Relaxed structures: amorphous SiO2/HfO2 with an oxide layer of 75% Ag and 25% Eu

Each slab has the added oxide between SiO2 below and HfO2 above. Learned potentials melted, quenched and relaxed it. DFT then relaxed only its middle, for up to 12 steps.

A slab (Ag6Eu2Hf24O102Si24), relaxed in r2SCAN:
158
Lattice="10.5 0 0 0 10.5 0 0 0 29" pbc="T T F"
O 9.739 0.756 5.315
O 1.187 9.284 5.445
O 9.006 8.667 5.643
O 8.738 3.546 5.742
O 8.251 6.157 5.727
Si 10.173 9.781 5.901
O 3.973 8.956 6.044
O 2.245 6.961 6.102
O 6.047 0.08 6.16
Si 9.345 2.083 6.226
O 5.645 2.652 6.252
O 3.972 4.904 6.251
O 6.487 8.022 6.313
Si 2.411 8.58 6.317
Si 8.047 7.609 6.44
Si 8.325 4.835 6.664
Si 5.438 9.182 6.72
O 3.032 2.526 6.769
O 0.265 2.458 6.892
Si 4.377 3.445 6.883
Si 6.451 1.424 6.964
Si 2.793 5.747 7.03
O 8.058 1.578 7.086
Si 1.647 2.975 7.524
O 1.712 4.614 7.502
O 6.914 4.845 7.51
O 10.213 9.863 7.522
O 9.506 5.06 7.776
O 2.159 9.079 7.853
O 8.411 7.379 8.049
O 3.34 6.514 8.343
O 4.755 3.789 8.444
O 0.404 7.352 8.446
O 5.422 9.258 8.363
O 5.941 1.275 8.497
Si 0.667 8.96 8.466
Si 9.608 6.411 8.675
Si 6.05 4.673 8.891
O 1.731 2.239 8.953
Si 5.162 0.07 9.323
O 3.577 0.137 9.74
O 5.406 5.943 9.68
Si 3.861 6.514 9.868
O 0.946 9.544 9.939
O 7.001 3.945 9.953
O 9.406 5.97 10.169
Ag 7.025 8.036 10.492
Si 2.047 2.509 10.551
O 2.624 5.818 10.648
O 6.061 10.39 10.638
O 4.228 7.839 10.737
Si 2.236 10.255 10.668
O 1.132 3.749 11.014
O 1.606 1.13 11.242
O 3.557 2.794 11.173
Si 7.077 3.6 11.541
O 7.424 2.022 11.646
Si 1.699 5.086 11.769
Si 9.211 5.83 11.785
Si 6.798 0.545 11.97
O 2.642 9.401 11.957
O 8.359 4.445 12.121
O 5.621 3.956 12.234
O 8.33 7.085 12.212
O 0.294 5.731 12.324
Si 3.734 8.242 12.28
O 7.766 9.915 12.481
Si 4.079 3.468 12.608
O 2.807 4.564 12.882
O 5.579 0.914 13.01
O 3.151 7.059 13.126
O 4.963 8.928 13.093
Eu 7.364 8.242 13.938
O 4.102 2.822 14.063
Si 5.051 10.263 14.112
Ag 10.378 0.421 14.607
O 3.645 0.237 14.67
Ag 6.648 2.106 14.823
Ag 9.618 4.241 15.023
O 5.453 6.245 14.986
Eu 3.157 5.951 15.079
O 8.466 6.247 15.059
O 1.184 7.103 15.098
O 8.974 8.991 15.145
Ag 2.085 9.1 15.057
O 6.176 9.832 15.126
O 8.538 1.311 15.612
Hf 2.898 1.997 15.615
O 2.129 3.943 15.8
Hf 10.003 7.305 15.99
O 1.421 0.775 16.189
Hf 6.814 5.952 16.252
O 10.306 3.282 16.947
O 7.231 4.039 16.969
O 7.313 7.832 17.008
Hf 8.299 9.841 16.962
O 3.912 2.262 17.169
Hf 8.672 2.332 17.339
O 10.29 5.855 17.325
O 10.019 8.703 17.42
O 2.66 9.015 17.384
O 7.021 0.831 17.606
Hf 1.291 4.537 17.58
O 2.644 6.15 17.579
O 9.591 0.611 17.949
O 5.644 5.985 17.948
Hf 1.008 10.13 17.948
Hf 2.961 7.738 18.798
Hf 6.574 4.381 18.916
Hf 6.627 7.548 18.982
O 1.855 0.883 19.091
Hf 3.357 2.084 19.127
O 7.856 2.812 19.272
O 1.81 3.64 19.253
Ag 10.127 6.62 19.257
O 7.663 9.327 19.266
O 7.739 5.926 19.375
O 4.848 0.75 19.492
Hf 6.721 0.773 19.536
O 4.816 8.279 19.465
O 1.356 8.652 19.548
O 4.883 3.585 19.602
O 3.055 2.159 21.205
O 6.543 2.156 21.208
O 10.03 2.158 21.202
O 3.065 7.41 21.198
O 6.555 7.408 21.203
O 10.045 7.409 21.201
O 3.053 4.685 21.401
O 6.549 4.687 21.406
O 10.047 4.684 21.4
O 3.05 9.938 21.392
O 6.549 9.938 21.4
O 10.046 9.937 21.393
Hf 1.297 3.578 21.685
Hf 4.8 3.572 21.694
Hf 8.294 3.572 21.691
Hf 1.299 8.827 21.678
Hf 4.801 8.823 21.682
Hf 8.296 8.822 21.684
Hf 3.047 0.908 22.786
Hf 6.545 0.909 22.793
Hf 10.042 0.91 22.785
Hf 3.055 6.163 22.786
Hf 6.553 6.163 22.793
Hf 10.051 6.161 22.787
O 1.306 7.461 23.149
O 1.289 2.208 23.152
O 4.794 2.206 23.171
O 8.288 2.206 23.169
O 1.302 5.022 23.209
O 4.8 5.018 23.218
O 8.304 5.016 23.215
O 4.806 7.46 23.161
O 8.301 7.459 23.163
O 1.296 10.268 23.203
O 4.792 10.263 23.209
O 8.297 10.263 23.211

A slab (Ag6Eu2Hf24O102Si24), relaxed in r2SCAN:
158
Lattice="10.5 0 0 0 10.5 0 0 0 28" pbc="T T F"
O 8.508 2.124 5.036
O 8 7.351 5.047
O 0.157 7.94 5.004
O 2.84 7.321 5.086
O 0.565 1.267 5.191
O 2.162 9.77 5.2
O 5.884 2.443 5.276
O 5.411 6.386 5.251
O 3.276 1.653 5.407
O 7.429 4.682 5.404
O 9.048 9.944 5.402
Si 1.643 8.293 5.583
Si 9.534 1 5.669
Si 7.337 3.072 5.71
Si 6.974 6.236 5.723
Si 9.2 8.319 5.653
Si 1.981 0.748 5.816
Si 3.934 6.487 5.946
Si 4.66 1.943 6.226
O 3.195 5.057 6.171
O 4.979 0.571 7.041
O 1.437 8.235 7.18
O 9.583 1.3 7.273
O 7.467 2.858 7.318
O 4.41 3.12 7.315
O 7.012 6.582 7.324
O 9.196 7.953 7.256
O 4.149 7.168 7.387
O 1.915 0.639 7.461
Si 3.121 4.091 7.459
O 1.792 3.168 7.591
O 7.395 0.229 7.888
Si 8.22 1.629 8.076
Si 5.835 0.018 8.294
Si 8.152 7.243 8.284
Si 1.863 1.843 8.553
O 8.87 5.84 8.727
Si 1.426 7.894 8.733
O 3.215 4.946 8.796
O 5.407 9.007 8.751
O 0.996 6.328 8.865
Si 4.36 7.734 8.879
O 2.888 8.216 9.371
O 5.628 1.097 9.528
O 3.169 1.919 9.537
O 0.304 8.72 9.548
O 0.63 1.683 9.578
O 8.556 2.111 9.553
Si 10.218 5.649 9.579
O 8.208 8.148 9.674
O 10.446 4.114 9.836
O 4.833 6.539 9.929
Si 9.972 2.61 10.234
O 5.003 3.76 10.205
Si 4.041 5.087 10.161
Si 4.609 2.155 10.254
Si 9.638 8.202 10.551
O 9.949 6.595 10.931
O 3.005 5.098 11.411
O 9.602 2.604 11.75
O 4.705 1.794 11.83
Ag 7.368 1.425 11.923
O 9.768 9.032 11.891
Ag 9.477 5.51 12.85
O 0.741 0.552 12.903
Si 2.537 4.541 12.938
O 1.346 3.483 13.114
Ag 5.066 6.007 13.092
Si 0.307 9.528 13.111
Si 4.888 2.498 13.34
O 3.926 3.817 13.4
O 1.667 8.683 13.41
O 6.374 3.1 13.524
Hf 10.274 2.195 13.624
O 8.618 1.07 13.697
Ag 3.108 10.37 13.78
O 2.177 5.798 13.857
O 4.486 1.371 14.4
O 9.27 4.005 14.366
O 9.79 9.297 14.379
O 4.566 7.798 14.49
O 6.431 5.622 14.827
Hf 2.633 7.591 15.031
Hf 7.334 3.897 15.125
O 8.389 7.136 15.188
O 7.026 9.493 15.398
Hf 8.478 0.296 15.521
O 0.469 7.204 15.46
Hf 6.367 7.616 15.459
Si 9.636 8.07 15.491
O 10.411 1.522 15.565
O 7.368 1.944 15.846
Eu 0.741 5.004 15.818
Ag 3.281 2.055 15.999
O 2.627 6.17 16.428
O 2.589 8.714 16.667
O 9.442 9.079 16.752
O 1.811 3.235 16.941
O 6.306 3.865 16.944
O 9.489 3.858 17.036
O 5.871 7.58 17.339
Hf 0.081 2.097 17.499
O 8.707 0.944 17.723
Hf 6.914 2.102 17.795
O 5.681 0.547 18.013
O 0.808 5.707 18.2
Hf 2.372 7.417 18.167
O 0.66 0.488 18.452
Eu 5.869 5.337 18.608
O 7.962 6.032 18.589
Hf 5.862 9.198 18.609
Ag 2.946 0.332 18.663
Hf 2.479 4.238 18.7
O 3.6 5.886 18.745
Hf 9.682 9.639 18.68
Hf 9.438 4.887 18.769
O 4.113 3.218 19.101
O 0.659 8.322 19.089
O 4.044 8.497 19.142
O 7.747 8.863 19.145
O 0.601 3.255 19.189
O 7.769 3.269 19.173
O 2.423 4.48 20.786
O 5.92 4.487 20.783
O 9.422 4.481 20.781
O 2.424 9.729 20.785
O 5.921 9.736 20.781
O 9.418 9.732 20.782
O 2.421 1.951 20.977
O 5.92 1.959 20.976
O 9.422 1.954 20.977
O 2.421 7.201 20.979
O 5.921 7.209 20.982
O 9.421 7.204 20.972
Hf 0.672 3.068 21.267
Hf 4.17 3.072 21.267
Hf 7.672 3.072 21.264
Hf 0.672 8.318 21.264
Hf 4.17 8.321 21.269
Hf 7.672 8.323 21.265
Hf 2.421 0.482 22.369
Hf 5.92 0.486 22.366
Hf 9.42 0.483 22.367
Hf 2.42 5.732 22.37
Hf 5.92 5.735 22.37
Hf 9.421 5.734 22.364
O 0.671 4.438 22.738
O 4.172 4.439 22.742
O 7.671 4.44 22.738
O 0.669 9.688 22.736
O 4.172 9.69 22.742
O 7.671 9.69 22.74
O 0.671 1.629 22.796
O 4.17 1.631 22.793
O 7.67 1.633 22.791
O 0.668 6.88 22.793
O 4.169 6.881 22.797
O 7.674 6.883 22.792

A slab (Ag6Eu2Hf24O102Si24), relaxed in r2SCAN:
158
Lattice="10.5 0 0 0 10.5 0 0 0 29" pbc="T T F"
O 2.934 7.616 5.327
O 2.021 5.082 5.481
O 2.283 10.496 5.695
O 10.009 3.853 5.846
O 4.697 5.555 5.885
Si 3.159 6.142 6.011
O 1.854 2.555 6.1
O 7.084 4.106 6.101
Si 2.674 8.983 6.209
Si 1.091 3.98 6.279
O 6.705 0.15 6.459
Si 2.622 1.268 6.679
O 4.266 1.364 6.667
Si 8.585 3.684 6.692
O 9.384 10.019 6.656
Si 6.032 5.204 6.775
O 4.204 9.258 6.786
O 8.49 2.088 7.036
O 6.965 6.523 7.029
O 1.292 8.655 7.04
Si 5.177 0.056 7.066
Si 8.154 0.487 7.187
O 9.471 7.399 7.259
Si 10.236 8.835 7.452
O 2.877 6.383 7.598
O 1.141 4.42 7.845
O 8.774 4.814 7.873
Si 8.352 6.4 7.891
O 2.164 1.002 8.239
O 5.543 4.683 8.249
O 5.476 10.496 8.629
Si 2.068 5.465 8.661
O 8.065 0.122 8.765
O 10.206 9.215 9.032
O 3.259 4.642 9.526
O 8.146 6.67 9.456
Si 4.887 4.846 9.702
O 1.203 6.324 9.688
Si 2.234 1.338 9.806
Si 8.996 9.921 9.877
O 3.837 1.634 10.031
Si 5.141 0.621 10.099
O 1.048 2.423 10.213
O 5.878 3.86 10.505
O 5.066 6.242 10.533
O 6.446 1.386 10.638
O 8.511 2.921 10.613
O 1.973 0.082 10.737
O 8.189 8.849 10.773
O 9.592 0.469 10.936
Si 8.421 7.256 10.93
Si 10.103 2.902 11.023
Si 6.957 2.824 11.118
O 4.952 9.931 11.178
Si 1.011 6.717 11.271
O 0.008 4.4 11.351
O 1.606 8.21 11.379
O 9.884 6.931 11.535
O 7.302 6.656 11.944
Si 5.682 6.498 12.021
Si 1.82 9.63 12.016
O 1.913 5.89 12.312
O 10.317 2.165 12.507
Si 9.803 0.583 12.587
O 4.064 3.019 12.57
Eu 1.972 3.758 12.559
O 6.784 3.107 12.722
O 4.982 7.806 12.666
Si 4.723 9.419 12.694
O 0.619 10.181 12.941
O 3.13 9.717 12.982
O 5.34 5.318 13.086
Si 5.331 3.666 13.299
Ag 9.581 5.015 13.301
O 8.585 0.227 13.488
O 5.498 10.041 13.949
Ag 3.221 6.899 14.343
Ag 3.088 1.412 14.459
O 1.886 3.319 14.659
O 1.206 7.675 14.689
O 5.177 3.465 14.894
O 10.135 4.894 15.347
Ag 1.361 9.819 15.422
O 10.428 1.267 15.565
Eu 8.651 10.43 15.724
Hf 0.082 6.775 15.95
Hf 0.425 3.07 15.991
O 3.777 8.719 15.992
Hf 5.366 9.903 15.952
Ag 5.322 5.715 16.076
O 9.247 8.211 16.076
O 6.719 1.047 16.213
O 4.141 1.017 16.546
Hf 5.692 2.642 16.635
O 6.858 8.914 16.664
O 7.049 4.008 16.801
O 1.467 6.834 17.442
O 1.706 2.754 17.554
O 9.672 3.381 17.659
Ag 3.183 4.661 17.676
O 9.515 6.279 17.803
O 4.3 6.588 17.842
Hf 2.998 8.196 17.796
O 1.871 9.983 17.923
Hf 8.336 8.165 18.001
O 9.13 10.101 17.959
Hf 2.906 1.204 18.148
Hf 8.194 4.747 18.227
O 7.052 6.485 18.192
O 4.748 2.964 18.422
O 4.626 9.014 18.787
Hf 0.279 3.074 19.348
Hf 0.545 6.449 19.322
O 10.022 8.192 19.342
Hf 5.543 7.097 19.386
O 1.693 4.67 19.514
Hf 10.419 10.203 19.477
O 1.422 1.332 19.643
O 2.343 7.709 19.705
O 7.012 8.686 19.682
O 3.931 0.929 19.797
O 7.084 4.071 19.781
O 9.586 4.746 19.887
O 9.419 1.414 19.954
Hf 5.302 3.326 20.417
O 4.471 5.29 20.508
Hf 5.326 10.038 20.537
O 6.273 1.52 20.741
O 6.83 6.473 20.971
O 4.807 7.976 21.179
O 1.28 9.784 21.178
O 0.915 3.14 21.303
O 1.134 6.4 21.318
O 9.291 9.759 21.301
Hf 2.491 1.148 21.44
Hf 8.097 1.005 21.592
O 3.539 2.966 21.592
Hf 2.434 4.761 21.617
Hf 8.13 4.828 21.557
O 9.176 6.618 21.555
Hf 2.722 8.184 21.626
O 8.786 2.924 21.797
O 3.718 10.108 21.864
Hf 7.793 8.127 21.963
O 6.79 9.921 21.96
O 6.221 4.34 22.337
Hf 5.347 6.204 22.416
O 3.352 6.351 22.678
Hf 0.098 9.857 22.89
Hf 10.422 2.972 22.997
Hf 0.037 6.511 23.016
O 1.31 1.189 23.103
O 9.306 1.007 23.285
O 1.303 4.615 23.326
O 9.327 4.798 23.337
O 1.391 8.236 23.256
O 6.623 7.331 23.368
O 9.364 8.268 23.441

A slab (Ag6Eu2Hf24O102Si24), relaxed in r2SCAN:
158
Lattice="10.5 0 0 0 10.5 0 0 0 29" pbc="T T F"
O 0.076 7.246 5.211
O 2.615 6.814 5.387
O 7.717 6.801 5.74
O 3.907 4.44 5.792
O 5.443 2.107 5.878
O 6.523 4.466 5.928
O 1.752 9.341 5.853
O 3.986 0.092 6.037
O 5.176 6.732 6.029
Si 1.427 7.761 5.963
Si 9.23 7.217 6.14
Si 3.738 6.014 6.219
O 6.92 10.473 6.223
O 9.103 8.836 6.326
Si 5.208 3.607 6.355
Si 6.545 5.991 6.496
Si 5.449 0.635 6.557
Si 2.524 10.424 6.785
O 1.488 1.186 7.01
Si 8.323 10.082 6.994
O 9.348 0.839 7.196
O 10.342 3.313 7.224
O 9.539 5.99 7.184
O 1.266 7.563 7.579
Si 0.108 1.765 7.705
O 3.376 6.123 7.804
O 5.057 3.62 7.971
Si 10.142 4.735 8.005
O 6.45 5.825 8.147
O 5.37 0.556 8.176
O 2.964 9.984 8.303
O 7.96 9.428 8.42
O 1.083 5.178 8.615
Si 2.001 6.512 8.575
Si 5.653 4.68 9.034
Si 4.172 0.146 9.182
O 0.279 1.65 9.29
O 9.285 4.655 9.418
Ag 9.477 7.466 9.719
Si 6.789 9.195 9.726
O 5.15 9.429 9.762
O 6.633 3.844 10
O 4.772 5.627 9.999
O 2.309 7.201 9.992
O 6.734 7.612 10.23
O 3.626 1.101 10.319
Si 0.222 1.805 10.908
O 9.951 9.213 10.857
O 7.4 10.119 10.885
Si 9.716 4.527 11.012
Si 5.597 6.668 10.987
O 0.338 3.398 11.188
Si 2.835 7.78 11.433
O 9.34 1.233 11.497
O 2.733 9.388 11.52
Si 8.899 10.154 11.549
Si 6.823 4.096 11.602
O 10.28 5.939 11.578
Si 2.903 0.491 11.685
O 1.435 1.133 11.694
O 4.405 7.454 11.721
O 8.43 4.09 11.909
O 6.428 5.654 11.939
O 6.029 2.99 12.405
O 1.973 7.033 12.575
O 3.764 1.001 12.921
Si 0.515 6.443 12.991
O 8.642 9.803 13.152
O 10.201 7.712 13.583
Hf 4.62 2.613 13.767
O 0.541 5.225 14.029
Si 8.87 8.47 14.083
O 4.758 4.582 14.153
O 7.562 7.539 14.199
Ag 8.332 5.126 14.257
Ag 6.991 0.039 14.745
O 2.929 2.755 15.005
O 5.722 1.827 15.148
Si 4.605 5.374 15.527
O 8.919 8.999 15.645
O 5.552 6.669 15.715
O 3.084 5.94 15.781
Eu 1.418 4.472 15.922
O 2.426 10.013 15.944
O 8.893 6.206 16.246
Ag 0.385 9.576 16.154
Hf 7.367 7.502 16.314
Hf 2.732 1.405 16.421
Eu 3.81 8.223 16.421
O 5.87 9.165 16.44
O 7.906 3.61 16.565
O 4.967 4.308 16.768
Hf 6.276 2.597 16.924
O 1.286 2.452 17.113
O 4.358 1.492 17.609
Hf 8.79 4.922 17.82
O 7.182 1.037 17.86
O 0.388 5.38 17.889
O 7.058 6 18.025
O 4.122 6.722 18.215
O 7.653 8.538 18.208
O 4.028 9.385 18.358
Hf 6.027 9.842 18.366
Hf 4.822 4.853 18.773
O 6.073 3.23 18.934
O 1.646 8.24 18.973
O 8.92 3.398 19.169
Ag 0.359 10.03 19.23
O 3.401 3.637 19.282
Ag 0.692 2.479 19.369
Hf 0.704 6.606 19.463
Hf 3.996 1.794 19.645
Hf 7.751 1.925 19.665
Hf 7.279 7.185 19.666
Hf 3.693 7.9 19.711
O 9.179 6.259 19.866
O 5.726 8.477 19.914
O 9.137 0.607 20.108
O 2.452 0.727 20.1
O 5.795 0.757 20.067
O 5.79 5.853 20.207
O 2.428 6.072 20.172
O 0.55 7.205 21.744
O 4.033 7.206 21.745
O 7.543 7.2 21.742
O 0.547 1.958 21.763
O 4.037 1.958 21.763
O 7.543 1.954 21.761
O 7.545 4.671 21.947
O 0.548 9.93 21.946
O 4.043 9.93 21.946
O 7.545 9.926 21.939
O 0.545 4.676 21.956
O 4.045 4.677 21.956
Hf 2.295 0.549 22.243
Hf 5.795 0.544 22.238
Hf 9.296 0.543 22.239
Hf 2.295 5.793 22.234
Hf 5.796 5.788 22.23
Hf 9.295 5.787 22.23
Hf 4.045 3.207 23.349
Hf 7.545 3.204 23.346
Hf 0.547 8.453 23.33
Hf 4.043 8.455 23.331
Hf 7.545 8.452 23.325
Hf 0.545 3.206 23.35
O 2.294 1.911 23.726
O 5.795 1.908 23.716
O 9.295 1.906 23.718
O 2.293 7.161 23.709
O 5.793 7.159 23.696
O 9.296 7.156 23.698
O 2.295 4.356 23.769
O 5.798 4.353 23.768
O 9.291 4.351 23.767
O 2.295 9.603 23.762
O 5.797 9.599 23.757
O 9.294 9.597 23.756

A slab (Ag6Eu2Hf24O102Si24), relaxed in r2SCAN:
158
Lattice="10.5 0 0 0 10.5 0 0 0 29" pbc="T T F"
O 3.533 9.895 5.337
O 1.272 0.677 5.426
O 3.287 2.171 5.393
O 3.229 7.18 5.686
O 9.991 2.781 5.78
Si 2.821 0.724 5.94
O 2.45 4.68 5.904
O 9.232 0.253 6.129
O 5.011 3.895 6.081
Si 0.002 1.269 6.187
O 7.404 2.807 6.236
Si 3.462 3.5 6.3
Si 3.416 8.642 6.367
Si 2.376 6.126 6.598
Si 8.826 3.444 6.708
O 8.62 5.064 6.807
O 0.836 6.633 6.76
Si 6.089 3.212 7.084
O 1.993 8.897 7.163
O 4.726 8.61 7.301
O 7.237 9.408 7.255
Si 8.752 9.887 7.429
O 3.221 0.674 7.546
O 6.768 6.92 7.5
O 9.786 8.64 7.601
O 0.48 1.343 7.747
Si 0.744 7.982 7.69
O 5.498 1.942 7.906
O 3.233 3.182 7.899
Si 7.53 5.58 7.922
Si 6.188 8.374 7.918
O 6.457 4.384 8.135
O 3.021 6.167 8.113
O 9.069 2.975 8.25
Si 3.953 1.817 8.448
O 8.807 0.345 8.748
Si 9.789 1.639 8.807
O 0.996 7.282 9.176
O 8.363 5.742 9.3
Si 2.136 6.119 9.526
O 6.124 8.559 9.494
O 1.732 4.515 9.792
O 3.151 1.968 9.924
O 0.292 2.135 10.032
Si 1.75 2.917 10.313
O 2.922 6.684 10.827
Si 8.237 6.021 10.861
Si 6.245 8.149 11.045
O 6.76 6.604 11.164
O 9.475 6.927 11.43
O 4.815 8.296 11.737
O 7.341 9.089 11.706
O 1.761 2.98 11.929
O 8.579 4.81 11.972
Si 3.273 7.78 12.014
O 2.434 9.143 12.014
Ag 4.368 0.325 12.535
Ag 7.684 2.884 12.562
Ag 0.452 9.512 12.554
O 6.905 0.975 12.712
O 0.691 5.323 12.707
Si 9.701 5.918 12.728
Si 7.542 10.039 13.034
Si 1.65 4.06 13.135
O 3.168 4.511 13.422
O 9.107 10.016 13.438
O 3.31 7.071 13.467
O 9.084 6.534 14.045
O 6.714 9.264 14.259
O 0.908 3.468 14.418
Si 3.679 5.761 14.379
Ag 2.423 10.402 14.449
O 4.754 1.214 14.569
Ag 5.4 3.292 14.634
O 5.291 5.605 14.596
Eu 7.088 6.959 15.086
O 1.151 8.886 15.6
O 2.809 5.704 15.729
Eu 9.66 10.008 15.656
Hf 5.613 10.419 15.669
O 10.129 1.654 15.777
Si 0.88 2.622 15.808
O 2.25 1.724 15.916
O 4.274 8.889 15.957
Ag 10.117 6.064 16.175
O 7.39 0.632 16.338
O 7.966 5.38 16.264
O 8.31 8.314 16.579
Hf 2.551 8.379 16.871
O 1.048 3.663 17.105
O 4.735 0.559 17.473
O 1.188 6.828 17.527
O 6.604 3.145 17.681
Hf 2.944 1.486 17.767
O 3.77 3.387 17.77
Hf 2.598 5.108 17.756
O 3.745 6.8 17.832
O 9.076 3.136 17.907
O 9.601 10.409 17.911
O 2.181 10.064 17.952
Hf 7.997 1.394 18.091
Hf 7.795 4.722 18.073
O 6.733 7.071 18.126
Si 7.83 8.301 18.128
O 7.035 9.647 18.596
O 1.374 1.756 19.076
Hf 5.263 3.24 19.211
Hf 0.06 3.316 19.218
O 1.265 4.992 19.335
Hf 5.088 6.672 19.272
Hf 0.191 6.809 19.308
O 8.957 7.969 19.265
Hf 0.465 10.404 19.288
Hf 5.307 10.39 19.314
O 6.545 1.52 19.534
O 6.339 4.96 19.451
O 9.219 5.094 19.616
O 3.966 1.502 19.722
O 3.884 5.029 19.699
O 1.024 8.521 19.679
O 4.421 8.583 19.716
O 9.381 1.53 19.815
O 5.143 3.287 21.365
O 10.395 3.281 21.381
O 5.144 6.788 21.361
O 10.395 6.783 21.381
O 5.142 10.289 21.364
O 10.393 10.28 21.378
O 2.617 3.287 21.563
O 7.869 3.289 21.57
O 2.614 6.786 21.558
O 7.871 6.791 21.57
O 2.615 10.284 21.56
O 7.867 10.293 21.571
Hf 3.734 1.536 21.846
Hf 3.733 5.038 21.845
Hf 3.733 8.536 21.843
Hf 8.985 1.539 21.865
Hf 8.986 5.039 21.866
Hf 8.985 8.542 21.864
Hf 6.395 6.791 22.95
Hf 1.154 3.283 22.96
Hf 6.395 3.29 22.953
Hf 1.153 6.784 22.96
Hf 1.153 10.282 22.958
Hf 6.394 10.292 22.953
O 5.104 1.543 23.321
O 10.363 1.533 23.334
O 5.102 5.044 23.319
O 10.358 5.032 23.338
O 5.103 8.541 23.317
O 10.358 8.54 23.337
O 2.304 1.533 23.377
O 7.545 1.543 23.387
O 2.301 5.038 23.378
O 7.543 5.041 23.382
O 2.302 8.531 23.378
O 7.543 8.543 23.383

A slab (Ag6Eu2Hf24O102Si24), relaxed in r2SCAN:
158
Lattice="10.5 0 0 0 10.5 0 0 0 28" pbc="T T F"
O 6.418 1.572 5.005
O 6.151 4.342 5.031
O 4.098 6.416 5.006
O 1.29 6.825 5.051
O 8.534 3.008 5.178
O 9.166 7.465 5.151
O 7.341 9.453 5.312
O 0.769 2.7 5.577
Si 6.956 3.012 5.574
O 10.021 4.987 5.64
Si 5.498 5.743 5.638
O 6.619 6.899 5.582
O 4.811 10.078 5.57
Si 2.75 7.057 5.745
Si 6.309 0.128 5.764
Si 10.364 6.546 5.781
Si 7.791 7.989 5.865
O 2.642 0.963 6.035
Si 9.867 3.431 5.986
O 2.774 8.665 5.976
Si 3.431 10.082 6.399
Si 2.055 2.389 6.533
O 3.116 3.634 6.554
O 5.06 5.32 7.145
O 2.64 6.227 7.139
O 6.863 2.955 7.208
O 6.517 0.387 7.349
O 10.346 6.828 7.392
Si 3.524 4.917 7.498
O 8.091 8.083 7.473
O 9.66 3.035 7.56
O 3.594 10.123 8.005
O 1.585 2.335 8.091
Si 6.589 1.735 8.235
Si 9.029 7.041 8.312
O 8.13 5.674 8.486
Si 0.299 3.124 8.732
O 3.527 4.476 9.029
O 5.245 1.875 9.097
O 0.717 4.626 9.063
O 7.859 1.522 9.201
Ag 1.516 6.845 9.372
Si 3.331 9.596 9.514
O 9.307 7.706 9.803
O 1.905 8.944 9.812
O 6.135 4.395 9.856
Si 7.26 5.568 9.876
O 4.456 8.472 9.904
O 10.211 2.315 10.034
O 6.465 6.934 10.222
O 9.715 10.234 10.2
Si 9.035 1.227 10.263
Si 4.554 4.446 10.275
O 3.461 0.483 10.416
Si 4.638 1.579 10.566
Si 5.047 7.342 10.908
Si 9.031 8.916 10.897
O 8.358 5.354 11.021
O 4.258 5.869 11.006
O 4.207 3.073 11.111
Ag 1.026 4.809 11.133
O 7.45 9.339 11.059
O 5.68 0.887 11.595
O 8.277 1.212 11.7
Ag 1.641 9.518 11.852
Si 7.08 0.142 11.991
O 4.984 7.869 12.42
Si 8.838 5.203 12.538
O 9.549 8.625 12.45
O 10.409 5.666 12.722
O 8.829 3.596 12.757
O 6.936 10.183 13.513
O 7.948 5.938 13.641
O 0.935 9.904 13.788
Ag 4.521 0.227 14.012
O 2.796 5.951 13.954
Si 10.185 8.919 13.992
Si 9.201 3.023 14.214
Hf 4.247 7.317 14.181
O 9.054 1.453 14.328
Hf 0.99 5.564 14.434
O 0.174 3.656 14.658
O 0.184 7.459 14.683
Ag 1.991 0.822 15.078
O 6.053 1.715 15.133
O 3.731 8.927 15.061
O 5.733 6.692 15.193
O 9.195 9.408 15.237
Hf 7.614 0.397 15.264
O 8.203 3.735 15.322
Hf 7.303 5.558 15.518
O 3.26 2.199 16.289
Hf 5.092 2.776 16.422
O 0.858 5.601 16.481
O 8.758 6.143 16.624
Hf 10.32 7.393 16.798
O 8.498 1.435 16.916
O 6.035 4.545 16.895
O 0.979 9.129 16.877
Ag 4.316 9.796 16.933
O 6.742 9.853 16.872
O 0.545 1.634 16.962
O 3.531 5.678 17.021
Eu 9.954 3.646 17.057
Hf 10.06 0.021 17.515
O 5.664 1.929 18.04
O 9.061 8.48 17.952
Hf 4.987 5.663 18.303
Eu 2.286 1.925 18.352
Hf 2.079 5.486 18.413
O 6.305 7.177 18.38
O 1.072 3.822 18.535
O 0.907 7.162 18.547
Hf 7.245 8.856 18.47
Hf 7.534 1.918 18.608
Hf 2.096 8.935 18.631
O 8.633 3.493 18.915
O 3.515 10.394 18.91
O 3.765 4.03 18.997
O 0.836 10.482 19.004
O 8.507 0.173 19.072
O 3.52 7.123 19.072
O 2.264 1.912 20.664
O 7.514 1.912 20.667
O 2.264 5.414 20.664
O 7.514 5.413 20.666
O 2.265 8.912 20.664
O 7.514 8.91 20.666
O 4.793 1.911 20.862
O 10.041 1.909 20.866
O 4.793 5.41 20.861
O 10.042 5.409 20.865
O 4.792 8.911 20.861
O 10.042 8.909 20.863
Hf 3.681 0.162 21.148
Hf 3.681 3.662 21.147
Hf 3.68 7.161 21.147
Hf 8.931 0.157 21.151
Hf 8.93 3.658 21.152
Hf 8.93 7.158 21.152
Hf 1.017 1.908 22.251
Hf 6.266 1.91 22.252
Hf 1.018 5.408 22.252
Hf 6.267 5.41 22.252
Hf 1.018 8.907 22.25
Hf 6.266 8.91 22.251
O 2.314 0.16 22.621
O 7.563 0.159 22.624
O 2.313 3.66 22.62
O 7.562 3.662 22.625
O 2.314 7.161 22.623
O 7.563 7.161 22.626
O 5.121 0.161 22.674
O 10.372 0.157 22.677
O 5.121 3.662 22.675
O 10.372 3.659 22.679
O 5.122 7.161 22.673
O 10.374 7.158 22.676
